Relaxed point defects in HgCdTe2 (R3m)

Each is one defect in a periodic cell, named by the atoms that it adds and removes. Nearby atoms may have rearranged, and its site needn't be the most stable one. Unless it was free, the lattice is the bulk crystal's, which may come from another functional.

One interstitial Mg atom (Cd16Hg16MgTe32), relaxed in r2SCAN with the lattice free:
65
Lattice="-9.321 -5.3815 -7.6527 0 -10.763 7.6527 -18.642 -10.763 7.6527" pbc="T T T"
Te -11.65 -9.402 -4.735
Mg -11.65 -9.402 -1.845
Te -13.998 -10.758 -0.982
Te -9.301 -10.758 -0.982
Te -6.968 -6.699 -1.033
Hg -23.295 -16.125 -0.008
Hg -18.646 -16.125 -0.008
Hg -13.948 -16.11 0.016
Hg -9.351 -16.11 0.016
Hg -4.691 -8.038 0.016
Hg -6.989 -4.057 0.016
Hg -16.588 -12.253 0.096
Hg -11.65 -12.206 0.055
Hg -9.221 -8 0.055
Te -25.619 -20.155 2.862
Te -20.971 -20.173 2.901
Te -16.322 -20.155 2.862
Te -23.284 -16.119 2.857
Te -18.658 -16.119 2.857
Te -13.994 -16.124 2.862
Te -9.305 -16.124 2.862
Te -20.971 -12.112 2.857
Te -16.303 -12.088 2.901
Te -11.65 -12.084 2.888
Te -6.996 -12.088 2.901
Te -9.327 -8.061 2.888
Te -4.656 -8.072 2.862
Cd -25.604 -17.459 3.776
Cd -20.971 -17.472 3.828
Cd -16.337 -17.459 3.776
Cd -11.65 -17.394 3.792
Cd -18.642 -13.439 3.828
Cd -13.965 -13.447 3.808
Cd -9.334 -13.447 3.808
Cd -4.657 -13.439 3.828
Cd -11.65 -9.402 3.844
Cd -6.989 -9.384 3.808
Cd -9.304 -5.374 3.808
Cd -4.728 -5.406 3.792
Te -23.273 -21.477 6.648
Te -18.668 -21.477 6.648
Te -16.331 -17.462 6.62
Te -14.022 -13.43 6.648
Te -9.277 -13.43 6.648
Te -16.325 -9.442 6.648
Te -6.974 -9.442 6.648
Te -2.329 -9.426 6.62
Te -20.971 -17.522 6.671
Te -11.65 -17.453 6.671
Te -18.599 -13.414 6.671
Te -4.7 -13.414 6.671
Te -11.65 -9.402 6.671
Hg -20.971 -14.783 7.279
Hg -20.971 -22.863 7.645
Hg -25.353 -23.016 7.748
Hg -18.608 -18.801 7.668
Hg -14.078 -18.763 7.708
Hg -16.31 -14.82 7.668
Hg -11.65 -14.462 7.748
Te -18.643 -18.834 10.515
Te -13.973 -18.824 10.54
Cd -20.971 -20.195 11.429
Cd -18.571 -16.169 11.445
Cd -16.31 -20.147 11.461
Cd -13.995 -16.137 11.461
